Relaxed surfaces of ScCrO4Cl (C2/m)

Miller indices refer to the conventional cell with roughly a = 9.5 Å, b = 6.7 Å, c = 6.3 Å, beta = 106.0°. A slab's termination, or an adsorbate's site, needn't be the most stable one. Unless it was free, the lattice is the bulk crystal's, which may come from another functional.

A (001) slab with CO added as an adsorbate (1 C, 4 Cl, 4 Cr, 17 O and 4 Sc atoms), relaxed in r2SCAN with the first 7 atoms held:
30
Lattice="5.8529 0 0 -1.9371 5.523 0 0 0 27.5667" pbc="T T F"
O 4.266 1.113 6.273
Cr 4.063 1.259 7.807
Cl -0.806 4.71 7.881
O 2.734 2.201 8.075
O -0.365 1.837 8.542
O 2.05 5.248 8.543
Sc 1.11 3.352 8.946
Sc 5.722 0.084 10.028
O 1.353 1.6 10.416
O 2.844 3.707 10.419
O 4.022 1.293 10.746
Cl -0.088 4.202 10.939
Cr 2.745 2.195 11.136
O 5.685 0.115 12.356
O 2.607 2.286 12.731
Cr 5.571 0.189 13.957
Cl 0.601 3.71 14.122
O 4.296 1.083 14.442
O 3.551 4.177 14.648
O 1.135 0.774 14.656
Sc 2.568 2.319 14.946
Sc -0.524 4.496 16.185
O 2.739 0.533 16.692
O 4.274 2.732 16.677
O 5.611 0.148 16.932
Cl 1.38 3.133 17.143
Cr 4.124 1.202 17.261
C 3.91 5.501 18.269
O -0.993 4.822 18.603
O 4.928 0.635 18.903

A (001) slab with CO added as an adsorbate (1 C, 4 Cl, 4 Cr, 17 O and 4 Sc atoms), relaxed in r2SCAN with the first 7 atoms held:
30
Lattice="5.8529 0 0 -1.9371 5.523 0 0 0 27.5667" pbc="T T F"
O 4.266 1.113 6.273
Cr 4.063 1.259 7.807
Cl -0.806 4.71 7.881
O 2.734 2.201 8.075
O -0.365 1.837 8.542
O 2.05 5.248 8.543
Sc 1.11 3.352 8.946
Sc 5.727 0.085 10.015
O 1.358 1.598 10.408
O 2.854 3.706 10.406
O 4.024 1.293 10.79
Cl -0.076 4.198 10.936
Cr 2.74 2.204 11.142
O 5.738 0.084 12.331
O 2.564 2.332 12.727
Cr 5.574 0.204 13.919
Cl 0.588 3.74 14.169
O 4.286 1.12 14.271
O 1.102 0.813 14.646
O 3.52 4.224 14.65
Sc 2.587 2.323 14.998
Sc -0.594 4.583 16.199
O 2.814 0.573 16.525
O 4.322 2.697 16.535
O 5.529 0.245 16.922
Cl 1.403 3.17 17.158
Cr 4.22 1.17 17.253
C -0.663 4.675 18.711
O 4.052 1.279 18.806
O -0.749 4.774 19.825

A (001) slab with H2O added as an adsorbate (4 Cl, 4 Cr, 2 H, 17 O and 4 Sc atoms), relaxed in r2SCAN with the first 7 atoms held:
31
Lattice="5.8529 0 0 -1.9371 5.523 0 0 0 27.5667" pbc="T T F"
O 4.266 1.113 6.273
Cr 4.063 1.259 7.807
Cl -0.806 4.71 7.881
O 2.734 2.201 8.075
O -0.365 1.837 8.542
O 2.05 5.248 8.543
Sc 1.11 3.352 8.946
Sc 5.729 0.08 10.019
O 1.366 1.587 10.388
O 2.857 3.7 10.415
O 4.027 1.284 10.802
Cl -0.072 4.185 10.938
Cr 2.737 2.193 11.139
O 5.78 0.102 12.328
O 2.529 2.307 12.723
Cr 5.575 0.181 13.916
O 4.255 1.061 14.245
Cl 0.565 3.728 14.195
O 3.491 4.196 14.598
O 1.09 0.78 14.704
Sc 2.57 2.291 14.964
Sc -0.587 4.554 16.266
O 4.325 2.631 16.394
O 2.813 0.529 16.631
O 5.508 0.216 16.921
Cr 4.23 1.18 17.237
Cl 1.433 3.132 17.152
O -0.841 4.336 18.52
O 4.184 1.479 18.79
H 4.182 4.759 18.778
H -0.89 3.428 18.858

A (001) slab with H2O added as an adsorbate (4 Cl, 4 Cr, 2 H, 17 O and 4 Sc atoms), relaxed in r2SCAN with the first 7 atoms held:
31
Lattice="5.8529 0 0 -1.9371 5.523 0 0 0 27.5667" pbc="T T F"
O 4.266 1.113 6.273
Cr 4.063 1.259 7.807
Cl -0.806 4.71 7.881
O 2.734 2.201 8.075
O -0.365 1.837 8.542
O 2.05 5.248 8.543
Sc 1.11 3.352 8.946
Sc 5.728 0.082 10.019
O 1.365 1.589 10.389
O 2.854 3.703 10.416
O 4.024 1.287 10.801
Cl -0.076 4.184 10.938
Cr 2.735 2.196 11.14
O 5.777 0.112 12.328
O 2.529 2.313 12.724
Cr 5.574 0.195 13.916
O 4.254 1.073 14.247
Cl 0.576 3.748 14.197
O 3.5 4.209 14.601
O 1.084 0.803 14.697
Sc 2.573 2.31 14.966
Sc -0.593 4.573 16.261
O 4.326 2.649 16.407
O 2.799 0.56 16.615
O 5.496 0.22 16.919
Cr 4.222 1.19 17.237
Cl 1.43 3.159 17.159
O -0.818 4.397 18.522
O 4.164 1.465 18.791
H 4.158 4.718 18.767
H -0.742 3.501 18.88

A (001) slab (4 Cl, 4 Cr, 16 O and 4 Sc atoms), relaxed in r2SCAN with the first 7 atoms held:
28
Lattice="5.8529 0 0 -1.9371 5.523 0 0 0 27.5667" pbc="T T F"
O 4.266 1.113 6.273
Cr 4.063 1.259 7.807
Cl -0.806 4.71 7.881
O 2.734 2.201 8.075
O -0.365 1.837 8.542
O 2.05 5.248 8.543
Sc 1.11 3.352 8.946
Sc 5.722 0.084 10.013
O 1.352 1.598 10.414
O 2.846 3.707 10.415
O 4.02 1.292 10.785
Cl -0.084 4.2 10.933
Cr 2.736 2.201 11.148
O 5.728 0.083 12.335
O 2.571 2.317 12.734
Cr 5.563 0.198 13.921
Cl 0.593 3.722 14.136
O 4.279 1.107 14.284
O 1.094 0.8 14.655
O 3.515 4.214 14.653
Sc 2.577 2.314 15.055
Sc -0.602 4.568 16.123
O 2.811 0.559 16.527
O 4.309 2.674 16.525
O 5.563 0.197 16.995
Cl 1.313 3.209 17.187
Cr 4.236 1.138 17.262
O 4.033 1.284 18.796
